Relaxed surfaces of WNb3 (Cmmm)

Miller indices refer to the conventional cell with roughly a = 3.2 Å, b = 4.6 Å, c = 28.2 Å. A slab's termination, or an adsorbate's site, needn't be the most stable one. Unless it was free, the lattice is the bulk crystal's, which may come from another functional.

A (001) slab (9 Nb and 3 W atoms), relaxed in r2SCAN with the first 8 atoms held:
12
Lattice="2.7959 0 0 -0.911 2.6433 0 0 0 40.6496" pbc="T T F"
Nb 0.942 1.322 12.232
Nb 0 0 14.652
Nb 0.942 1.322 17.067
Nb 0 0 19.487
W 0.942 1.322 21.772
W 0 0 23.956
W 0.942 1.322 26.14
Nb 0 0 28.424
Nb 0.942 1.322 7.503
Nb 0 0 9.829
Nb 0.942 1.322 30.834
Nb 0 0 33.153

A (001) slab (9 Nb and 3 W atoms), relaxed in r2SCAN with the first 8 atoms held:
12
Lattice="2.7959 0 0 -0.911 2.6433 0 0 0 40.6484" pbc="T T F"
Nb 0 0 12.231
Nb 0.942 1.322 14.646
Nb 0 0 17.066
W 0.942 1.322 19.351
W 0 0 21.535
W 0.942 1.322 23.719
Nb 0 0 26.003
Nb 0.942 1.322 28.423
Nb 0 0 7.497
Nb 0.942 1.322 9.824
Nb 0 0 30.828
Nb 0.942 1.322 33.153

A (116) slab (45 Nb and 15 W atoms), relaxed in r2SCAN:
60
Lattice="2.7959 0 0 -0.1257 32.4318 0 0 0 24.2437" pbc="T T F"
Nb 2.659 28.353 7.445
Nb 0.934 1.493 7.517
Nb 2.669 20.032 7.533
Nb 1.735 22.801 7.494
Nb 0.803 25.572 7.464
Nb 1.7 31.136 7.464
Nb 2.624 11.661 7.608
Nb 1.72 14.492 7.604
Nb 0.793 17.266 7.558
W -0.01 4.062 7.739
W 1.822 6.552 7.782
W 0.822 9.035 7.776
Nb 2.755 0.04 9.741
Nb 0.802 21.439 9.748
Nb 2.661 24.196 9.712
Nb 1.721 26.952 9.681
Nb 0.776 29.713 9.674
W 1.832 2.671 9.846
Nb 0.813 13.184 9.843
Nb 2.67 15.93 9.811
Nb 1.735 18.683 9.782
W 0.886 5.228 9.931
W 2.722 7.781 9.95
Nb 1.745 10.443 9.904
Nb 2.64 28.311 12.023
Nb 1.68 31.074 12.02
W 0.87 1.307 12.056
W 2.733 3.878 12.122
Nb 2.67 20.094 12.122
Nb 1.725 22.845 12.087
Nb 0.79 25.582 12.051
W 1.8 6.449 12.188
Nb 0.864 9.113 12.224
Nb 2.701 11.877 12.221
Nb 1.754 14.606 12.193
Nb 0.819 17.342 12.157
W 1.784 2.528 14.313
Nb 0.799 29.745 14.339
W 2.618 32.407 14.294
W 0.839 5.085 14.397
Nb 2.67 24.258 14.432
Nb 1.731 27.003 14.401
Nb 2.711 7.715 14.503
Nb 2.679 15.991 14.531
Nb 1.743 18.748 14.495
Nb 0.81 21.505 14.462
Nb 1.769 10.475 14.57
Nb 0.824 13.236 14.563
W 0.848 1.204 16.462
W 2.68 3.693 16.505
W 1.723 31.152 16.468
Nb 0.825 25.696 16.64
Nb -0.079 28.527 16.636
Nb 1.736 6.263 16.727
Nb 0.809 17.386 16.75
Nb 2.672 20.156 16.711
Nb 1.752 22.922 16.686
Nb 0.845 9.051 16.78
Nb 2.681 11.835 16.799
Nb 1.741 14.616 16.78

A (010) slab (45 Nb and 15 W atoms), relaxed in r2SCAN:
60
Lattice="3.2465 0 0 0 28.2894 0 0 0 23.8856" pbc="T T F"
Nb 0 4.426 7.401
Nb 1.623 6.941 7.423
Nb 0 9.322 7.42
Nb 1.623 11.733 7.446
Nb 0 14.145 7.443
Nb 1.623 16.556 7.446
Nb 0 18.968 7.42
Nb 1.623 21.348 7.423
Nb 0 23.863 7.401
W 0 0 7.537
W 1.623 2.174 7.537
W 1.623 26.115 7.537
Nb 1.623 4.515 9.639
Nb 0 6.917 9.611
Nb 1.623 9.31 9.622
Nb 0 11.724 9.632
Nb 1.623 14.145 9.634
Nb 0 16.565 9.632
Nb 1.623 18.98 9.622
Nb 0 21.372 9.611
Nb 1.623 23.775 9.639
W 1.623 0 9.708
W 0 2.218 9.695
W 0 26.072 9.695
W 0 0 11.943
W 1.623 2.213 11.943
Nb 0 4.521 11.943
Nb 1.623 6.924 11.943
Nb 0 9.315 11.943
Nb 1.623 11.722 11.943
Nb 0 14.145 11.943
Nb 1.623 16.568 11.943
Nb 0 18.974 11.943
Nb 1.623 21.366 11.943
Nb 0 23.769 11.943
W 1.623 26.076 11.943
W 1.623 0 14.178
W 0 2.218 14.191
Nb 1.623 4.515 14.247
Nb 1.623 23.775 14.247
W 0 26.072 14.191
Nb 0 6.917 14.274
Nb 1.623 9.31 14.264
Nb 0 11.724 14.254
Nb 1.623 14.145 14.252
Nb 0 16.565 14.254
Nb 1.623 18.98 14.264
Nb 0 21.372 14.274
W 0 0 16.349
W 1.623 2.174 16.349
W 1.623 26.115 16.349
Nb 1.623 11.733 16.44
Nb 0 14.145 16.443
Nb 1.623 16.556 16.44
Nb 0 4.426 16.484
Nb 1.623 6.941 16.463
Nb 0 9.322 16.466
Nb 0 18.968 16.466
Nb 1.623 21.348 16.463
Nb 0 23.863 16.484

A (021) slab (45 Nb and 15 W atoms), relaxed in r2SCAN with the first 22 atoms held:
60
Lattice="3.2465 0 0 -1.6233 28.3808 0 0 0 25.9313" pbc="T T F"
Nb 0 11.503 10.958
Nb 1.623 13.917 11.152
Nb 0 16.33 11.346
Nb 1.623 18.742 11.54
Nb 0 21.15 11.734
Nb 1.623 23.561 11.928
W 0 25.839 12.111
W 1.623 28.016 12.287
W 1.623 1.812 12.462
Nb 0 4.089 12.645
Nb 1.623 6.501 12.839
Nb 0 8.909 13.033
Nb 1.623 11.321 13.227
Nb 0 13.734 13.421
Nb 1.623 16.147 13.615
Nb 0 18.559 13.809
Nb 1.623 20.967 14.003
Nb 0 23.379 14.197
W 1.623 25.656 14.38
W 0 27.833 14.556
W 0 1.629 14.731
Nb 1.623 3.906 14.914
Nb 1.623 24.133 7.514
W 0 26.244 7.724
W 0 0.033 7.9
W 1.623 2.191 8.05
Nb 0 4.408 8.104
Nb 1.623 6.92 8.346
Nb 0 9.285 8.543
Nb 1.623 11.694 8.772
Nb 0 14.082 8.967
Nb 1.623 16.504 9.166
Nb 0 18.872 9.304
Nb 1.623 21.193 9.464
Nb 0 23.718 9.633
W 1.623 26.015 9.882
W 0 28.223 10.058
W 0 2.033 10.221
Nb 1.623 4.313 10.357
Nb 0 6.704 10.528
Nb 1.623 9.091 10.734
Nb 0 6.308 15.144
Nb 1.623 8.705 15.335
Nb 0 11.113 15.521
Nb 1.623 13.514 15.712
Nb 0 15.912 15.896
Nb 1.623 18.332 16.09
Nb 0 20.76 16.326
Nb 1.623 23.302 16.529
W 0 25.523 16.56
W 1.623 27.669 16.729
W 1.623 1.456 16.889
Nb 0 3.665 17.164
Nb 1.623 6.154 17.328
Nb 0 8.534 17.526
Nb 1.623 10.932 17.709
Nb 0 13.329 17.901
Nb 1.623 15.708 18.074
Nb 0 18.112 18.291
Nb 1.623 20.355 18.362
